Relaxed crystal structures

HgIF (Pmmn), relaxed in r2SCAN+D4:
{"group": "Pmmn", "origin": 2, "cell": {"a": 4.155, "b": 4.156, "c": 9.398}, "sites": [["Hg", "2a", 0.25, 0.25, 0.1406], ["F", "2b", 0.25, 0.75, 0.0221], ["I", "2b", 0.25, 0.75, 0.6603]]}

HgBrF (Pmmn), relaxed in r2SCAN+D4:
{"group": "Pmmn", "origin": 2, "cell": {"a": 3.941, "b": 4.125, "c": 8.818}, "sites": [["Hg", "2a", 0.25, 0.25, 0.1529], ["F", "2b", 0.25, 0.75, 0.0237], ["Br", "2b", 0.25, 0.75, 0.6498]]}
